Relaxed structures: R3m NiS(02-21) on F-43m AlP(110)

2 cells of NiS(02-21) on 3 of AlP(110), with [01-1-4] along [1-1-2]; the film is strained by −0.1% and −2.6% in the plane and +1.6% along its normal. The learned potential PET-MAD placed the film on the substrate, for up to three pairs of terminations. DFT then relaxed up to 6 Å on each side of the interface, with the rest of the substrate held and the rest of the film rigid, and the same atoms of each slab alone.

The interface (30 Al, 30 Ni, 30 P and 30 S atoms), relaxed in r2SCAN+rVV10:
120
Lattice="3.8633 5.4636 0 -7.7267 5.4636 0 0 0 44.8" pbc="T T F"
P -0.005 1.223 7.172
P -3.868 6.686 7.172
P -0.005 6.686 7.172
Al -1.936 2.326 7.78
Al -5.799 7.79 7.78
Al -1.936 7.79 7.78
Al -0.001 0.003 9.194
Al -3.864 5.466 9.194
Al -0.001 5.466 9.194
P -5.797 4.099 9.289
P -1.934 4.099 9.289
P 1.93 4.099 9.289
P 0 1.342 11.187
Al -1.93 2.717 11.226
P -3.863 6.806 11.187
P 0 6.806 11.187
Al -5.794 8.181 11.226
Al -1.93 8.181 11.226
Al 0 0 13.134
P -5.795 4.098 13.134
P -1.932 4.098 13.134
P 1.932 4.098 13.134
Al -3.863 5.464 13.134
Al 0 5.464 13.134
P 0 1.366 15.066
Al -1.932 2.732 15.066
Al 1.932 2.732 15.066
P -3.863 6.83 15.066
P 0 6.83 15.066
Al -1.932 8.195 15.066
Al 0 0 16.997
P -5.795 4.098 16.997
P -1.932 4.098 16.997
P 1.932 4.098 16.997
Al -3.863 5.464 16.997
Al 0 5.464 16.997
P 0 1.366 18.929
Al -1.932 2.732 18.929
Al 1.932 2.732 18.929
P -3.863 6.83 18.929
P 0 6.83 18.929
Al -1.932 8.195 18.929
P 1.92 4.098 20.828
Al -3.864 10.885 20.807
P -1.905 4.087 20.902
Al -3.848 5.429 20.857
Al 0 5.486 20.881
P -1.932 9.533 20.891
Al -5.795 8.032 22.618
P -0.032 1.334 22.7
P -3.853 6.758 22.808
P 0.029 6.903 22.793
Al -1.899 2.789 22.914
Al -1.948 8.182 22.864
P 1.894 4.107 24.349
Al -3.801 10.783 24.498
Al -3.886 5.365 24.731
Al 0.052 5.568 24.714
P -1.848 4.186 24.851
P -1.955 9.406 24.895
S -0.663 0.95 26.334
S 1.889 3.272 26.348
Ni 1.091 6.102 26.801
S -3.391 6.39 26.755
Ni -5.59 6.699 26.791
S 0.105 7.957 26.897
Ni -2.109 8.366 27.044
Ni -2.391 4.226 27.106
Ni -0.098 2.841 27.289
Ni -4.299 9.924 27.411
S -0.368 4.939 27.816
S -6.106 4.949 27.895
Ni -4.156 7.642 28.614
Ni -2.361 2.283 28.69
S -2.091 7.767 29.292
S -0.316 2.238 29.417
S -2.904 4.277 29.353
S -4.846 9.502 29.493
Ni -5.068 4.319 29.8
Ni 0.699 4.262 29.775
Ni -7.143 5.716 29.797
Ni -1.303 5.77 29.782
S 0.743 6.441 30.277
S -5.081 6.482 30.287
Ni -1.312 3.622 31.04
Ni -3.236 9.079 31.072
S 0.071 0.126 31.969
S -5.065 3.754 31.968
S 0.73 3.754 31.968
S -1.86 5.59 31.969
Ni -4.05 5.78 32.29
Ni 1.745 5.78 32.29
Ni -6.083 7.219 32.29
Ni -0.288 7.219 32.29
S -2.129 2.459 32.828
S -4.06 7.923 32.828
Ni -6.054 5.103 33.551
Ni -0.259 5.103 33.551
S 1.125 1.593 34.486
S -4.029 5.237 34.484
S 1.766 5.237 34.484
S -0.806 7.057 34.486
Ni -1.061 1.756 34.847
Ni -3.148 3.23 34.847
Ni -2.993 7.219 34.847
Ni -5.079 8.694 34.847
S -1.108 3.905 35.206
S -3.039 9.369 35.206
Ni -4.996 6.599 36.166
Ni 0.799 6.599 36.166
Ni -0.018 3.29 37.016
Ni -2.049 4.725 37.021
Ni -1.95 8.753 37.016
Ni -3.981 10.188 37.021
S -1.005 1.238 37.072
S -3.652 3.112 37.073
S 2.143 3.112 37.073
S -2.937 6.701 37.072
S -5.911 5.306 37.681
S -0.116 5.306 37.681

The strained slab of R3m NiS(02-21) alone (30 Ni and 30 S atoms), relaxed in r2SCAN+rVV10:
60
Lattice="3.8633 5.4636 0 -7.7267 5.4636 0 0 0 25.6" pbc="T T F"
S -4.027 3.375 7.044
S -2.493 6.39 7.044
Ni -4.516 5.962 7.684
S 2.34 6.374 7.681
Ni 0.103 6.79 7.684
S -5.655 7.931 7.682
Ni -0.101 2.632 8.226
Ni -2.463 4.464 8.175
Ni -1.99 8.229 8.175
Ni -4.506 9.845 8.227
S -6.189 4.883 8.598
S -0.354 4.854 8.598
Ni -2.238 2.091 9.398
Ni -4.305 7.651 9.4
S -0.285 2.191 10.341
S -2.939 3.979 10.285
S 2.865 4.062 10.342
S -2.291 7.619 10.284
Ni -5.139 4.178 10.597
Ni 0.67 4.202 10.624
Ni -7.147 5.633 10.624
Ni -1.37 5.611 10.598
S -5.102 6.362 11.097
S 0.677 6.373 11.096
Ni -1.323 3.533 11.938
Ni -3.252 8.994 11.938
S -5.071 3.673 12.815
S 0.724 3.673 12.815
S -7.662 5.509 12.816
S -1.867 5.509 12.816
Ni -4.057 5.699 13.137
Ni 1.738 5.699 13.137
Ni -6.09 7.138 13.137
Ni -0.295 7.138 13.137
S -2.135 2.378 13.675
S -4.067 7.842 13.675
Ni -6.061 5.022 14.399
Ni -0.266 5.022 14.399
S -4.035 5.156 15.331
S 1.76 5.156 15.331
S -6.608 6.976 15.333
S -0.813 6.976 15.333
Ni -1.068 1.675 15.695
Ni -3.155 3.149 15.694
Ni -2.999 7.138 15.695
Ni -5.086 8.613 15.694
S -1.115 3.825 16.053
S -3.046 9.288 16.053
Ni -5.003 6.518 17.013
Ni 0.792 6.518 17.013
S -1.012 1.157 17.919
S -3.659 3.031 17.921
S 2.136 3.031 17.921
Ni -0.025 3.209 17.863
Ni -2.056 4.644 17.868
S -2.943 6.62 17.919
Ni -1.956 8.672 17.863
Ni -3.988 10.108 17.868
S -5.918 5.225 18.528
S -0.123 5.225 18.528
